Relaxed structures: amorphous La0.5Ti0.5O1.07N0.46 on 4H-SiC

The learned potential PET-MAD made the insulator by melting and quenching. DFT then relaxed each cell, the stacks only partly.

A periodic stack with two interfaces, and hydrogen caps where the channel is cut (C120H24La19N21O47Si120Ti19), relaxed in r2SCAN:
370
Lattice="9.2284 5.328 0 -9.2284 5.328 0 0 0 45.5635" pbc="T T T"
Si 0.011 0.012 0.019
Si -1.495 2.689 0.003
Si 1.553 2.675 0.026
Si 4.617 2.708 0.022
Si 0.015 5.343 0.025
Si 6.184 5.354 0.017
Si -1.555 8.048 0.008
Si -6.13 5.359 0.075
C -3.066 1.817 0.571
C 0.017 1.782 0.633
C -4.594 4.461 0.647
C -1.538 4.465 0.583
C 1.558 4.462 0.607
C 4.637 4.47 0.632
C -3.08 7.124 0.601
C -0.029 7.108 0.622
C 3.077 7.094 0.617
C 1.539 9.757 0.607
C 3.083 1.821 0.659
C 7.708 4.475 0.659
Si -3.074 1.785 2.495
Si 0.003 1.774 2.522
Si 3.078 1.787 2.53
Si -4.605 4.444 2.511
Si -1.545 4.447 2.496
Si 1.545 4.446 2.51
Si 4.618 4.444 2.518
Si 7.693 4.445 2.53
Si -3.078 7.102 2.497
Si -0.007 7.101 2.514
Si 3.076 7.1 2.503
Si 1.537 9.762 2.508
C -1.538 0.888 3.142
C 1.538 0.888 3.142
C -6.152 3.552 3.142
C -3.076 3.552 3.142
C 0 3.552 3.142
C 3.076 3.552 3.142
C 6.152 3.552 3.142
C -4.614 6.216 3.142
C -1.538 6.216 3.142
C 1.538 6.216 3.142
C 4.614 6.216 3.142
C 0 8.88 3.142
Si -1.538 0.888 5.036
Si 1.538 0.888 5.036
Si -6.152 3.552 5.036
Si -3.076 3.552 5.036
Si 0 3.552 5.036
Si 3.076 3.552 5.036
Si 6.152 3.552 5.036
Si -4.614 6.216 5.036
Si -1.538 6.216 5.036
Si 1.538 6.216 5.036
Si 4.614 6.216 5.036
Si 0 8.88 5.036
C -3.076 1.776 5.666
C 0 1.776 5.666
C 3.076 1.776 5.666
C -7.69 4.44 5.666
C -4.614 4.44 5.666
C -1.538 4.44 5.666
C 1.538 4.44 5.666
C 4.614 4.44 5.666
C 7.69 4.44 5.666
C -3.076 7.104 5.666
C 0 7.104 5.666
C 3.076 7.104 5.666
Si -3.076 1.776 7.554
Si 0 1.776 7.554
Si 3.076 1.776 7.554
Si -7.69 4.44 7.554
Si -4.614 4.44 7.554
Si -1.538 4.44 7.554
Si 1.538 4.44 7.554
Si 4.614 4.44 7.554
Si 7.69 4.44 7.554
Si -3.076 7.104 7.554
Si 0 7.104 7.554
Si 3.076 7.104 7.554
C 0 0 8.178
C -4.614 2.664 8.178
C -1.538 2.664 8.178
C 1.538 2.664 8.178
C 4.614 2.664 8.178
C -6.152 5.328 8.178
C -3.076 5.328 8.178
C 0 5.328 8.178
C 3.076 5.328 8.178
C 6.152 5.328 8.178
C -1.538 7.992 8.178
C 1.538 7.992 8.178
Si 0 0 10.071
Si -4.614 2.664 10.071
Si -1.538 2.664 10.071
Si 1.538 2.664 10.071
Si 4.614 2.664 10.071
Si -6.152 5.328 10.071
Si -3.076 5.328 10.071
Si 0 5.328 10.071
Si 3.076 5.328 10.071
Si 6.152 5.328 10.071
Si -1.538 7.992 10.071
Si 1.538 7.992 10.071
C -3.076 1.776 10.702
C 0 1.776 10.702
C 3.076 1.776 10.702
C -7.69 4.44 10.702
C -4.614 4.44 10.702
C -1.538 4.44 10.702
C 1.538 4.44 10.702
C 4.614 4.44 10.702
C 7.69 4.44 10.702
C -3.076 7.104 10.702
C 0 7.104 10.702
C 3.076 7.104 10.702
H -3.076 1.776 11.772
H 0 1.776 11.772
H 3.076 1.776 11.772
H -7.69 4.44 11.772
H -4.614 4.44 11.772
H -1.538 4.44 11.772
H 1.538 4.44 11.772
H 4.614 4.44 11.772
H 7.69 4.44 11.772
H -3.076 7.104 11.772
H 0 7.104 11.772
H 3.076 7.104 11.772
H -3.076 1.776 15.632
H 0 1.776 15.632
H 3.076 1.776 15.632
H -7.69 4.44 15.632
H -4.614 4.44 15.632
H -1.538 4.44 15.632
H 1.538 4.44 15.632
H 4.614 4.44 15.632
H 7.69 4.44 15.632
H -3.076 7.104 15.632
H 0 7.104 15.632
H 3.076 7.104 15.632
C -3.076 1.776 16.702
C 0 1.776 16.702
C 3.076 1.776 16.702
C -7.69 4.44 16.702
C -4.614 4.44 16.702
C -1.538 4.44 16.702
C 1.538 4.44 16.702
C 4.614 4.44 16.702
C 7.69 4.44 16.702
C -3.076 7.104 16.702
C 0 7.104 16.702
C 3.076 7.104 16.702
Si 0 0 17.333
Si -4.614 2.664 17.333
Si -1.538 2.664 17.333
Si 1.538 2.664 17.333
Si 4.614 2.664 17.333
Si -6.152 5.328 17.333
Si -3.076 5.328 17.333
Si 0 5.328 17.333
Si 3.076 5.328 17.333
Si 6.152 5.328 17.333
Si -1.538 7.992 17.333
Si 1.538 7.992 17.333
C 0 0 19.227
C -4.614 2.664 19.227
C -1.538 2.664 19.227
C 1.538 2.664 19.227
C 4.614 2.664 19.227
C -6.152 5.328 19.227
C -3.076 5.328 19.227
C 0 5.328 19.227
C 3.076 5.328 19.227
C 6.152 5.328 19.227
C -1.538 7.992 19.227
C 1.538 7.992 19.227
Si -3.076 1.776 19.85
Si 0 1.776 19.85
Si 3.076 1.776 19.85
Si -7.69 4.44 19.85
Si -4.614 4.44 19.85
Si -1.538 4.44 19.85
Si 1.538 4.44 19.85
Si 4.614 4.44 19.85
Si 7.69 4.44 19.85
Si -3.076 7.104 19.85
Si 0 7.104 19.85
Si 3.076 7.104 19.85
C -3.076 1.776 21.738
C 0 1.776 21.738
C 3.076 1.776 21.738
C -7.69 4.44 21.738
C -4.614 4.44 21.738
C -1.538 4.44 21.738
C 1.538 4.44 21.738
C 4.614 4.44 21.738
C 7.69 4.44 21.738
C -3.076 7.104 21.738
C 0 7.104 21.738
C 3.076 7.104 21.738
Si -1.538 0.888 22.368
Si 1.538 0.888 22.368
Si -6.152 3.552 22.368
Si -3.076 3.552 22.368
Si 0 3.552 22.368
Si 3.076 3.552 22.368
Si 6.152 3.552 22.368
Si -4.614 6.216 22.368
Si -1.538 6.216 22.368
Si 1.538 6.216 22.368
Si 4.614 6.216 22.368
Si 0 8.88 22.368
C -1.538 0.888 24.262
C 1.538 0.888 24.262
C -6.152 3.552 24.262
C -3.076 3.552 24.262
C 0 3.552 24.262
C 3.076 3.552 24.262
C 6.152 3.552 24.262
C -4.614 6.216 24.262
C -1.538 6.216 24.262
C 1.538 6.216 24.262
C 4.614 6.216 24.262
C 0 8.88 24.262
Si 3.074 1.784 24.85
Si -4.609 4.434 24.841
Si -3.079 1.781 24.922
Si -0.001 1.77 24.895
Si -1.533 4.437 24.904
Si 1.537 4.432 24.929
Si 4.621 4.435 24.94
Si 7.679 4.443 24.906
Si -3.074 7.096 24.904
Si -0.001 7.096 24.902
Si 3.072 7.088 24.875
Si 1.529 9.761 24.853
C 3.064 1.768 26.747
C -4.632 4.415 26.742
C 3.05 7.069 26.739
C 0.017 1.726 26.764
C -3.095 1.812 26.832
C -1.534 4.407 26.781
C 1.542 4.399 26.84
C 7.664 4.433 26.777
C -3.091 7.045 26.788
C -0.01 7.09 26.793
C 1.526 9.741 26.795
C 4.622 4.411 26.861
Si -6.158 5.321 27.036
Si -1.468 2.638 27.427
Si -3.078 5.257 27.428
Si -4.612 7.923 27.449
Si -1.583 7.979 27.404
Si 1.541 7.953 27.368
Si 4.528 7.978 27.386
Si -0.037 10.621 27.433
Si 1.522 2.606 27.46
Si -0.014 5.279 27.463
Si 3.08 5.318 27.474
Si 6.157 5.368 27.519
O -1.225 2.591 29.039
O -3.228 5.007 29.023
O -4.744 7.678 29.046
O 1.549 7.942 29.05
O 4.239 8.073 29.016
O -0.008 10.496 29.05
O 1.62 2.44 29.083
N -1.611 7.963 29.117
N -0.04 5.374 29.164
N 3.107 5.505 29.192
N 6.287 5.597 29.202
Ti -0.043 6.999 29.793
Ti 7.117 4.25 30.133
Ti 2.888 7.006 30.196
La -3.072 2.589 30.292
La 3.094 3.618 30.573
La 0.31 1.241 30.793
La -3.321 6.529 30.759
O 5.561 3.593 31.089
O -1.047 6.784 31.352
O -2.006 4.336 31.488
N 1.526 6.46 31.582
N 8.027 4.732 31.728
N 4.083 7.257 31.798
Ti -0.433 4.977 31.917
O 0.721 3.467 31.972
O -6.598 6.534 31.974
O 3.43 4.492 32.912
La 5.917 4.646 33.117
Ti 2.698 6.179 33.114
La -0.245 8.156 33.057
N -4.292 4.746 33.198
Ti -6.105 5.263 33.209
O -2.744 1.868 33.256
Ti -4.339 2.711 33.279
O -2.873 7.426 33.254
O 1.97 9.242 33.516
N -0.902 5.627 33.677
La 1.758 2.894 34.057
Ti -2.848 5.821 34.151
O 0.285 1.079 34.448
O 3.962 7.029 34.492
N 1.679 5.671 34.752
O -6.188 6.209 34.834
Ti -0.04 5.269 35.338
O -0.886 8.785 35.315
O -2.337 4.395 35.428
La -1.681 1.912 35.466
N 5.788 4.733 35.642
O 0.204 3.486 35.792
N -3.358 6.935 35.884
La 0.963 10.072 35.895
Ti -5.151 6.89 36.236
O 3.092 3.133 36.383
La 3.793 5.562 36.441
Ti -2.477 8.699 36.359
O -0.676 6.184 36.875
O -3.389 2.462 37.173
N -0.338 0.732 37.428
La -2.753 4.891 37.527
O -5.264 5.542 37.462
La 1.146 2.588 37.912
O 1.089 8.446 38.084
Ti 0.355 6.684 38.325
N -2.647 8.879 38.355
O -1.007 3.485 38.815
N 1.349 5.174 38.757
O 4.492 5.421 39.011
La -2.754 1.59 39.064
O 3.479 2.815 39.346
La -0.352 9.843 39.355
Ti 5.129 3.732 39.501
La -5.813 4.386 39.464
N -0.744 6.327 39.831
N -7.72 6.157 39.862
O -3.763 3.432 39.987
Ti -0.17 4.553 40.019
La 2.726 5.913 40.733
O 2.376 8.103 40.741
Ti 2.554 1.957 40.752
O 1.324 3.68 41.318
O 5.522 3.656 41.352
N -5.418 5.997 41.352
O 7.658 6.149 41.378
O -1.14 4.261 41.676
O 4.722 6.14 41.726
O -0.518 8.994 41.65
La -1.423 6.714 42.302
La -3.211 2.844 42.355
La 1.85 9.471 42.604
Ti 7.836 4.922 42.688
Ti 4.823 4.715 42.901
Ti 0.168 3.647 42.961
Ti -4.758 6.322 43.094
N -3.154 5.464 43.691
N 6.26 5.328 43.837
O -0.03 0.021 43.898
O 1.432 2.748 43.939
O -4.755 2.78 43.929
O -1.295 2.764 43.898
O 4.587 2.775 43.9
O 0.055 5.247 43.883
O 3.268 5.193 43.867
O 1.434 7.796 43.947
N -6.097 5.514 43.965
O -1.571 8.235 43.951
Si -3.092 5.356 45.442
Si -4.653 2.709 45.539
Si 3.11 5.334 45.515
Si 1.526 7.945 45.557

A periodic stack with two interfaces, and hydrogen caps where the channel is cut (C120H24La19N21O47Si120Ti19), relaxed in r2SCAN:
370
Lattice="9.2284 5.328 0 -9.2284 5.328 0 0 0 45.5858" pbc="T T T"
Si -1.55 2.621 0.027
Si 1.635 2.653 0.01
Si 0.007 5.246 0.009
Si 1.583 8.042 0.048
Si 4.629 7.974 0.026
Si -6.11 5.345 0.056
Si -3.065 5.258 0.109
C 4.609 4.447 0.538
C 0.042 1.778 0.599
C -6.083 7.103 0.649
C -3.038 7.078 0.605
C 0.042 7.075 0.585
C 6.151 7.067 0.636
C -1.515 9.764 0.572
C -4.611 4.417 0.67
C -1.531 4.401 0.668
C 1.553 4.416 0.654
C -7.668 4.479 0.655
C 3.09 7.116 0.653
Si 0.009 1.774 2.499
Si -4.617 4.434 2.54
Si -1.534 4.432 2.534
Si 1.541 4.435 2.52
Si 4.611 4.441 2.472
Si -7.689 4.451 2.526
Si -6.138 7.106 2.521
Si -3.07 7.101 2.504
Si 0.007 7.096 2.494
Si 3.08 7.104 2.522
Si 6.15 7.091 2.511
Si -1.534 9.769 2.484
C -1.538 0.888 3.142
C 1.538 0.888 3.142
C -6.152 3.552 3.142
C -3.076 3.552 3.142
C 0 3.552 3.142
C 3.076 3.552 3.142
C 6.152 3.552 3.142
C -4.614 6.216 3.142
C -1.538 6.216 3.142
C 1.538 6.216 3.142
C 4.614 6.216 3.142
C 0 8.88 3.142
Si -1.538 0.888 5.036
Si 1.538 0.888 5.036
Si -6.152 3.552 5.036
Si -3.076 3.552 5.036
Si 0 3.552 5.036
Si 3.076 3.552 5.036
Si 6.152 3.552 5.036
Si -4.614 6.216 5.036
Si -1.538 6.216 5.036
Si 1.538 6.216 5.036
Si 4.614 6.216 5.036
Si 0 8.88 5.036
C -3.076 1.776 5.666
C 0 1.776 5.666
C 3.076 1.776 5.666
C -7.69 4.44 5.666
C -4.614 4.44 5.666
C -1.538 4.44 5.666
C 1.538 4.44 5.666
C 4.614 4.44 5.666
C 7.69 4.44 5.666
C -3.076 7.104 5.666
C 0 7.104 5.666
C 3.076 7.104 5.666
Si -3.076 1.776 7.554
Si 0 1.776 7.554
Si 3.076 1.776 7.554
Si -7.69 4.44 7.554
Si -4.614 4.44 7.554
Si -1.538 4.44 7.554
Si 1.538 4.44 7.554
Si 4.614 4.44 7.554
Si 7.69 4.44 7.554
Si -3.076 7.104 7.554
Si 0 7.104 7.554
Si 3.076 7.104 7.554
C 0 0 8.178
C -4.614 2.664 8.178
C -1.538 2.664 8.178
C 1.538 2.664 8.178
C 4.614 2.664 8.178
C -6.152 5.328 8.178
C -3.076 5.328 8.178
C 0 5.328 8.178
C 3.076 5.328 8.178
C 6.152 5.328 8.178
C -1.538 7.992 8.178
C 1.538 7.992 8.178
Si 0 0 10.071
Si -4.614 2.664 10.071
Si -1.538 2.664 10.071
Si 1.538 2.664 10.071
Si 4.614 2.664 10.071
Si -6.152 5.328 10.071
Si -3.076 5.328 10.071
Si 0 5.328 10.071
Si 3.076 5.328 10.071
Si 6.152 5.328 10.071
Si -1.538 7.992 10.071
Si 1.538 7.992 10.071
C -3.076 1.776 10.702
C 0 1.776 10.702
C 3.076 1.776 10.702
C -7.69 4.44 10.702
C -4.614 4.44 10.702
C -1.538 4.44 10.702
C 1.538 4.44 10.702
C 4.614 4.44 10.702
C 7.69 4.44 10.702
C -3.076 7.104 10.702
C 0 7.104 10.702
C 3.076 7.104 10.702
H -3.076 1.776 11.772
H 0 1.776 11.772
H 3.076 1.776 11.772
H -7.69 4.44 11.772
H -4.614 4.44 11.772
H -1.538 4.44 11.772
H 1.538 4.44 11.772
H 4.614 4.44 11.772
H 7.69 4.44 11.772
H -3.076 7.104 11.772
H 0 7.104 11.772
H 3.076 7.104 11.772
H -3.076 1.776 15.632
H 0 1.776 15.632
H 3.076 1.776 15.632
H -7.69 4.44 15.632
H -4.614 4.44 15.632
H -1.538 4.44 15.632
H 1.538 4.44 15.632
H 4.614 4.44 15.632
H 7.69 4.44 15.632
H -3.076 7.104 15.632
H 0 7.104 15.632
H 3.076 7.104 15.632
C -3.076 1.776 16.702
C 0 1.776 16.702
C 3.076 1.776 16.702
C -7.69 4.44 16.702
C -4.614 4.44 16.702
C -1.538 4.44 16.702
C 1.538 4.44 16.702
C 4.614 4.44 16.702
C 7.69 4.44 16.702
C -3.076 7.104 16.702
C 0 7.104 16.702
C 3.076 7.104 16.702
Si 0 0 17.333
Si -4.614 2.664 17.333
Si -1.538 2.664 17.333
Si 1.538 2.664 17.333
Si 4.614 2.664 17.333
Si -6.152 5.328 17.333
Si -3.076 5.328 17.333
Si 0 5.328 17.333
Si 3.076 5.328 17.333
Si 6.152 5.328 17.333
Si -1.538 7.992 17.333
Si 1.538 7.992 17.333
C 0 0 19.227
C -4.614 2.664 19.227
C -1.538 2.664 19.227
C 1.538 2.664 19.227
C 4.614 2.664 19.227
C -6.152 5.328 19.227
C -3.076 5.328 19.227
C 0 5.328 19.227
C 3.076 5.328 19.227
C 6.152 5.328 19.227
C -1.538 7.992 19.227
C 1.538 7.992 19.227
Si -3.076 1.776 19.85
Si 0 1.776 19.85
Si 3.076 1.776 19.85
Si -7.69 4.44 19.85
Si -4.614 4.44 19.85
Si -1.538 4.44 19.85
Si 1.538 4.44 19.85
Si 4.614 4.44 19.85
Si 7.69 4.44 19.85
Si -3.076 7.104 19.85
Si 0 7.104 19.85
Si 3.076 7.104 19.85
C -3.076 1.776 21.738
C 0 1.776 21.738
C 3.076 1.776 21.738
C -7.69 4.44 21.738
C -4.614 4.44 21.738
C -1.538 4.44 21.738
C 1.538 4.44 21.738
C 4.614 4.44 21.738
C 7.69 4.44 21.738
C -3.076 7.104 21.738
C 0 7.104 21.738
C 3.076 7.104 21.738
Si -1.538 0.888 22.369
Si 1.538 0.888 22.369
Si -6.152 3.552 22.369
Si -3.076 3.552 22.369
Si 0 3.552 22.369
Si 3.076 3.552 22.369
Si 6.152 3.552 22.369
Si -4.614 6.216 22.369
Si -1.538 6.216 22.369
Si 1.538 6.216 22.369
Si 4.614 6.216 22.369
Si 0 8.88 22.369
C -1.538 0.888 24.262
C 1.538 0.888 24.262
C -6.152 3.552 24.262
C -3.076 3.552 24.262
C 0 3.552 24.262
C 3.076 3.552 24.262
C 6.152 3.552 24.262
C -4.614 6.216 24.262
C -1.538 6.216 24.262
C 1.538 6.216 24.262
C 4.614 6.216 24.262
C 0 8.88 24.262
Si 4.61 4.45 24.849
Si -3.066 7.091 24.842
Si -3.074 1.785 24.888
Si -0.005 1.781 24.898
Si 3.064 1.771 24.856
Si -4.62 4.426 24.907
Si -1.543 4.44 24.917
Si 1.519 4.447 24.944
Si 7.692 4.447 24.865
Si -0.004 7.108 24.907
Si 3.073 7.105 24.903
Si 1.537 9.761 24.893
C 7.653 4.465 26.721
C -3.079 7.084 26.745
C -3.096 1.796 26.758
C -0.02 1.777 26.77
C 3.044 1.781 26.807
C -4.656 4.425 26.799
C -1.57 4.447 26.786
C 4.589 4.457 26.811
C -0.031 7.131 26.78
C 3.07 7.102 26.785
C 1.52 9.768 26.759
C 1.493 4.453 26.903
Si -4.613 7.978 27.008
Si -1.559 2.675 27.427
Si -6.19 5.299 27.43
Si 9.203 5.318 27.373
Si 6.158 5.378 27.356
Si -1.562 8.044 27.374
Si 1.518 7.996 27.42
Si 4.608 7.983 27.44
Si 1.469 2.648 27.47
Si -3.127 5.286 27.453
Si -0.097 5.387 27.535
Si 3.033 5.364 27.452
O -1.556 2.661 29.032
O -6.277 5.401 29.042
O 6.132 5.419 29.011
O 1.595 7.938 29.012
O 1.481 2.462 29.116
N -3.228 5.383 29.148
O 3.204 5.381 29.124
O 4.658 7.888 29.093
N -1.775 8.171 29.087
N -0.139 10.574 29.071
N -0.314 5.559 29.228
Ti 7.606 4.556 29.918
Ti -1.997 6.462 29.923
Ti 4.457 6.321 30.243
Ti -7.974 6.036 30.273
La 3.611 3.135 30.405
La -0.581 3.635 30.739
La -5.103 4.461 30.912
La 1.151 6.906 30.901
O 1.519 9.602 31.214
O 5.019 4.864 31.298
O -3.489 7.04 31.305
O -6.359 6.614 31.427
O 1.759 4.061 31.493
N 0.116 1.236 31.573
N 3.536 7.178 31.552
O -1.055 6.079 31.654
O -1.43 9.617 31.743
Ti 0.328 9.903 32.536
N -3.114 4.54 32.643
Ti -2.581 6.327 32.668
La 1.472 2.39 33.175
O 0.299 8.212 33.232
La 6.086 4.721 33.48
Ti 3.424 7.322 33.533
N -5.789 3.85 33.608
O -8.158 5.472 34.023
O -2.864 7.496 34.115
Ti -3.828 3.897 34.22
N 5.122 7.153 34.229
O 0.399 3.926 34.509
O 2.241 6.492 34.706
O 7.653 5.99 34.825
Ti -6.471 5.119 34.862
O 2.919 1.82 35.029
O -4.547 5.369 35.229
N 4.652 4.042 35.267
Ti -4.401 7.535 35.343
La 0.377 7.758 35.54
Ti -2.813 1.684 35.735
N -2.538 3.566 35.718
Ti -0.657 4.038 35.991
La 2.407 4.497 35.958
O -7.222 4.287 36.242
O -0.136 5.743 36.565
La -0.068 0.609 36.807
O -1.128 8.998 37.002
O -4.045 7.332 37.077
N 0.292 3.071 37.244
N 6.69 6.367 37.433
La -4.302 4.984 37.607
La 5.62 4.258 37.969
O 3.153 4.953 38.131
O -6.166 5.829 38.692
O 0.667 7.567 38.784
O 4.141 8.11 38.832
Ti -0.713 8.746 38.791
N -2.437 5.096 39.04
La -0.085 5.23 38.996
O 0.056 10.423 39.032
Ti 3.623 6.343 39.385
La -2.566 2.461 39.513
La 2.003 2.284 39.628
N -2.3 8.357 39.688
La 2.233 9.313 39.817
N 5.178 5.777 40.076
O -0.109 3.207 40.281
Ti -2.796 6.495 40.325
O 2.454 6.239 40.803
O 3.215 3.224 41.406
O -3.179 3.182 41.618
N -7.398 6.179 41.64
N -1.502 6.383 41.571
O 0.569 8.992 41.639
N -4.224 6.198 41.684
O -5.977 3.78 41.892
La -1.526 9.591 42.253
La 4.264 5.135 42.357
La 0.789 6.739 42.594
Ti -5.714 7.105 42.556
La 0.004 2.925 42.666
Ti -4.317 3.993 42.66
Ti -7.504 4.756 42.803
Ti -2.821 6.689 43.093
O 6.184 5.265 43.848
N -4.427 7.867 43.771
N -1.473 7.885 43.81
O -9.103 5.341 43.874
O -1.619 2.539 44.009
O 1.856 2.62 43.971
O -4.589 2.717 43.981
O -0.026 5.032 43.969
O -3.131 5.107 44.021
O -6.055 5.414 43.968
O 2.782 5.547 43.959
O 1.624 8.285 44.026
Si 6.168 5.319 45.501
Si -4.56 7.981 45.511
Si -1.489 7.971 45.531
Si -9.197 5.337 45.555
Si 3.021 5.364 45.576
